Relaxed structures: R-3m CdCl2(0001) on P-3m1 SnS2(0001)

1 cell of CdCl2(0001) on 1 of SnS2(0001), with [2-1-10] along [11-20]; the film is strained by −4.6% and −4.6% in the plane and +4.9% along its normal. The learned potential PET-MAD placed the film on the substrate, for up to three pairs of terminations. DFT then relaxed up to 6 Å on each side of the interface, with the rest of the substrate held and the rest of the film rigid, and the same atoms of each slab alone.

The interface (4 Cd, 8 Cl, 8 S and 4 Sn atoms), relaxed in r2SCAN+rVV10:
24
Lattice="3.6639 0 0 -1.832 3.1731 0 0 0 60.48" pbc="T T F"
S 1.834 1.06 7.685
Sn 0.002 0.003 9.149
S 0 2.118 10.613
S 1.832 1.058 13.61
Sn 0 0 15.073
S 0 2.115 16.537
S 1.832 1.058 19.538
Sn 0 0 21.002
S 0 2.115 22.465
S 1.847 1.044 25.465
Sn -1.815 3.16 26.928
S 0.019 2.103 28.389
Cl -1.788 3.152 31.469
Cd 0.044 2.095 32.999
Cl 1.877 1.037 34.524
Cl 0.066 2.084 37.548
Cd 1.898 1.026 39.081
Cl -1.766 3.142 40.612
Cl 1.898 1.026 43.625
Cd -1.766 3.142 45.158
Cl 0.066 2.085 46.689
Cl -1.764 3.135 49.735
Cd 0.067 2.08 51.261
Cl 1.901 1.022 52.795

The strained slab of R-3m CdCl2(0001) alone (4 Cd and 8 Cl atoms), relaxed in r2SCAN+rVV10:
12
Lattice="3.6639 0 0 -1.832 3.1731 0 0 0 34.56" pbc="T T F"
Cl -1.762 3.132 6.609
Cd 0.07 2.075 8.145
Cl 1.901 1.018 9.672
Cl 0.066 2.084 12.704
Cd 1.898 1.026 14.236
Cl -1.766 3.142 15.767
Cl 1.898 1.026 18.781
Cd -1.766 3.142 20.313
Cl 0.066 2.085 21.844
Cl -1.764 3.135 24.891
Cd 0.067 2.08 26.416
Cl 1.901 1.022 27.95
